Relaxed structures: Imm2 Cu2SnTe3(010) on P-4m2 AlInP2(001) [zincblende (100)]

6 cells of Cu2SnTe3(010) on 10 of AlInP2(001), with [100] along [1-30]; the film is strained by +4.7% and −3.1% in the plane and −1.2% along its normal. The learned potential PET-MAD placed the film on the substrate, for up to three pairs of terminations. DFT then relaxed up to 6 Å on each side of the interface, with the rest of the substrate held and the rest of the film rigid, and the same atoms of each slab alone.

The interface (40 Al, 24 Cu, 40 In, 80 P, 12 Sn and 36 Te atoms), relaxed in r2SCAN+rVV10:
232
Lattice="-3.9996 11.9988 0 -11.9988 -3.9996 0 0 0 48" pbc="T T F"
In -8.003 0.006 6.938
In -0.004 0.006 6.938
In -12.003 4.006 6.938
In -4.003 4.006 6.938
In -8.003 8.006 6.938
P -8.001 -2.346 7.239
P -12.001 -1.64 7.239
P -12 1.654 7.239
P -4.001 1.654 7.239
P -8.001 2.36 7.239
P -8.001 5.654 7.239
P -12.001 6.36 7.239
P -4.002 6.36 7.239
P -4.001 9.653 7.239
P -8.001 10.359 7.239
Al -10 -1.999 8.6
Al -6.002 -2 8.598
Al -10.002 1.999 8.598
Al -6.001 2.001 8.6
Al -2.003 1.999 8.598
Al -14.002 5.999 8.598
Al -10 6.001 8.6
Al -6.002 5.999 8.598
Al -2.001 6 8.6
Al -6.001 10 8.6
P -9.98 -0.001 9.919
P -6.015 0.001 9.918
P -1.981 -0.001 9.919
P -13.98 3.999 9.919
P -10.015 4.001 9.918
P -5.98 3.999 9.919
P -2.015 4.001 9.918
P -14.014 8 9.918
P -9.98 7.998 9.919
P -6.015 8 9.918
In -11.999 0 11.463
In -7.999 0 11.463
In -4 0 11.463
In 0 0 11.463
In -11.999 4 11.463
In -7.999 4 11.463
In -4 4 11.463
In -11.999 7.999 11.463
In -7.999 7.999 11.463
In -4 7.999 11.463
P -11.999 -2 13.012
P -7.999 -2 13.012
P -11.999 2 13.012
P -7.999 2 13.012
P -4 2 13.012
P -11.999 5.999 13.012
P -7.999 5.999 13.012
P -4 5.999 13.012
P -7.999 9.999 13.012
P -4 9.999 13.012
Al -9.999 -2 14.307
Al -5.999 -2 14.307
Al -9.999 2 14.307
Al -5.999 2 14.307
Al -2 2 14.307
Al -13.999 5.999 14.307
Al -9.999 5.999 14.307
Al -5.999 5.999 14.307
Al -2 5.999 14.307
Al -5.999 9.999 14.307
P -9.999 0 15.601
P -5.999 0 15.601
P -2 0 15.601
P -13.999 4 15.601
P -9.999 4 15.601
P -5.999 4 15.601
P -2 4 15.601
P -13.999 7.999 15.601
P -9.999 7.999 15.601
P -5.999 7.999 15.601
In -11.999 0 17.151
In -7.999 0 17.151
In -4 0 17.151
In 0 0 17.151
In -11.999 4 17.151
In -7.999 4 17.151
In -4 4 17.151
In -11.999 7.999 17.151
In -7.999 7.999 17.151
In -4 7.999 17.151
P -11.999 -2 18.701
P -7.999 -2 18.701
P -11.999 2 18.701
P -7.999 2 18.701
P -4 2 18.701
P -11.999 5.999 18.701
P -7.999 5.999 18.701
P -4 5.999 18.701
P -7.999 9.999 18.701
P -4 9.999 18.701
Al -9.999 -2 19.995
Al -5.999 -2 19.995
Al -9.999 2 19.995
Al -5.999 2 19.995
Al -2 2 19.995
Al -13.999 5.999 19.995
Al -9.999 5.999 19.995
Al -5.999 5.999 19.995
Al -2 5.999 19.995
Al -5.999 9.999 19.995
P -9.999 0 21.289
P -5.999 0 21.289
P -2 0 21.289
P -13.999 4 21.289
P -9.999 4 21.289
P -5.999 4 21.289
P -2 4 21.289
P -13.999 7.999 21.289
P -9.999 7.999 21.289
P -5.999 7.999 21.289
In -12.004 -3.952 22.817
In -11.998 0.015 22.828
In -7.992 -0.005 22.845
In -4.01 0.009 22.843
In -11.985 7.978 22.824
In -4.003 7.963 22.805
In -11.995 3.979 22.856
In -7.997 4.026 22.851
In -4.002 3.961 22.862
In -8.009 8.038 22.87
P -4.068 9.993 24.26
P -12.022 -1.964 24.367
P -7.947 -2.034 24.36
P -11.978 1.979 24.423
P -7.969 2.013 24.378
P -4.002 1.967 24.443
P -11.98 5.993 24.394
P -8.015 6.026 24.428
P -3.973 5.996 24.389
P -8.067 10.046 24.443
Al -14.079 6.069 25.515
Al -9.969 -2.007 25.589
Al -5.998 10.142 25.637
Al -9.943 1.904 25.695
Al -6.015 1.988 25.749
Al -1.988 5.835 25.713
Al -5.972 6.024 25.685
Al -6.057 -1.984 25.812
Al -1.986 1.996 25.752
Al -10.013 5.974 25.756
P -14.219 4.007 26.765
P -14.396 7.988 26.81
P -6.223 8.12 26.88
P -9.559 -0.093 26.965
P -5.68 4.026 26.984
P -1.582 0.021 27.093
P -10.27 3.929 27.064
P -6.29 0.018 27.195
P -2.267 3.954 27.162
P -9.877 7.971 27.166
In -11.879 -0.065 27.582
In -3.883 -0.137 27.82
In -7.961 4.051 27.828
In -12.232 7.86 27.94
Cu -7.956 8.177 28.287
In -4.216 8.517 28.351
Te -12.907 4.648 28.816
Cu -6.026 0.044 29.558
Te -5.178 2.448 29.926
Te -6.47 6.484 29.939
Te -8.419 10.012 30.104
Cu -14.836 5.775 30.184
Te -14.067 8.368 30.215
Te -11.632 0.793 30.401
Cu -7.034 4.083 30.527
Cu -11.71 -1.727 30.685
Cu -13.029 2.951 30.72
Te -7.31 -0.461 32.014
Sn -11.568 4.721 32.12
Te -10.194 7.311 32.194
Sn -6.701 10.894 32.191
Te -1.465 1.515 32.328
Sn -3.9 2.984 32.31
Te -8.799 3.643 32.301
Te -2.766 5.7 32.279
Sn -9.715 0.979 32.421
Sn -5.323 6.929 32.414
Sn -12.468 8.915 32.435
Te -4.151 9.543 32.362
Cu -6.144 -0.043 34.354
Cu -8.898 7.953 34.364
Cu -12.105 -1.986 34.481
Cu -13.458 2.001 34.479
Cu -7.429 3.988 34.474
Cu -14.746 5.998 34.503
Te -11.398 0.47 34.609
Te -5.399 2.433 34.603
Te -8.096 10.404 34.569
Te -12.725 4.446 34.656
Te -6.818 6.46 34.683
Te -14.082 8.46 34.651
Te -7.745 -0.549 36.373
Te -1.746 1.451 36.373
Te -9.079 3.45 36.373
Te -3.079 5.45 36.373
Te -10.412 7.45 36.373
Te -4.412 9.45 36.373
Cu -9.781 0.994 36.502
Cu -3.782 2.993 36.502
Cu -11.114 4.993 36.502
Cu -5.115 6.993 36.502
Cu -12.448 8.993 36.502
Cu -6.448 10.992 36.502
Sn -12.285 -2.069 38.703
Sn -6.286 -0.069 38.703
Te -11.146 0.534 38.653
Sn -13.618 1.93 38.703
Te -5.146 2.534 38.653
Sn -7.619 3.93 38.703
Te -12.479 4.534 38.653
Sn -14.952 5.93 38.703
Te -6.479 6.534 38.653
Sn -8.952 7.93 38.703
Te -13.812 8.534 38.653
Te -7.813 10.533 38.653
Cu -9.345 1.118 40.305
Cu -3.345 3.118 40.305
Cu -10.678 5.118 40.305
Cu -4.679 7.118 40.305
Cu -12.011 9.118 40.305
Cu -6.012 11.118 40.305
Te -7.604 -0.521 41.066
Te -1.605 1.479 41.066
Te -8.938 3.479 41.066
Te -2.938 5.478 41.066
Te -10.271 7.478 41.066
Te -4.271 9.478 41.066

The strained slab of Imm2 Cu2SnTe3(010) alone (24 Cu, 12 Sn and 36 Te atoms), relaxed in r2SCAN+rVV10:
72
Lattice="-3.9996 11.9988 0 -11.9988 -3.9996 0 0 0 25.6" pbc="T T F"
Te -11.304 0.488 7.241
Te -5.304 2.487 7.241
Te -12.637 4.488 7.241
Te -6.638 6.487 7.241
Te -13.971 8.487 7.241
Te -7.971 10.487 7.241
Cu -11.687 -1.862 8.005
Cu -5.688 0.138 8.005
Cu -13.021 2.138 8.005
Cu -7.021 4.137 8.005
Cu -14.354 6.137 8.005
Cu -8.354 8.137 8.005
Te -7.484 -0.459 9.64
Sn -9.971 0.934 9.597
Te -1.485 1.541 9.64
Sn -3.972 2.934 9.597
Te -8.817 3.541 9.64
Sn -11.304 4.934 9.597
Te -2.818 5.541 9.64
Sn -5.305 6.934 9.597
Te -10.151 7.54 9.64
Sn -12.638 8.934 9.597
Te -4.152 9.54 9.64
Sn -6.638 10.933 9.597
Cu -12.128 -2.009 11.791
Cu -6.129 -0.009 11.791
Cu -13.461 1.99 11.791
Cu -7.462 3.99 11.79
Cu -14.794 5.99 11.791
Cu -8.795 7.99 11.791
Te -11.428 0.446 11.92
Te -5.429 2.446 11.92
Te -12.761 4.446 11.92
Te -6.762 6.446 11.92
Te -14.095 8.445 11.92
Te -8.095 10.445 11.92
Te -7.76 -0.554 13.693
Te -1.76 1.446 13.693
Te -9.093 3.446 13.693
Te -3.094 5.446 13.693
Te -10.426 7.445 13.693
Te -4.427 9.445 13.693
Cu -9.795 0.989 13.822
Cu -3.796 2.989 13.822
Cu -11.129 4.988 13.822
Cu -5.129 6.988 13.822
Cu -12.462 8.988 13.822
Cu -6.462 10.988 13.822
Sn -12.299 -2.074 16.023
Sn -6.3 -0.074 16.023
Te -11.16 0.53 15.973
Sn -13.633 1.925 16.023
Te -5.16 2.529 15.973
Sn -7.633 3.925 16.023
Te -12.493 4.529 15.973
Sn -14.966 5.925 16.023
Te -6.494 6.529 15.973
Sn -8.966 7.925 16.023
Te -13.826 8.529 15.973
Te -7.827 10.529 15.973
Cu -9.359 1.114 17.625
Cu -3.36 3.114 17.625
Cu -10.692 5.113 17.625
Cu -4.693 7.113 17.625
Cu -12.026 9.113 17.625
Cu -6.026 11.113 17.625
Te -7.619 -0.526 18.386
Te -1.619 1.474 18.386
Te -8.952 3.474 18.386
Te -2.952 5.474 18.386
Te -10.285 7.473 18.386
Te -4.286 9.473 18.386
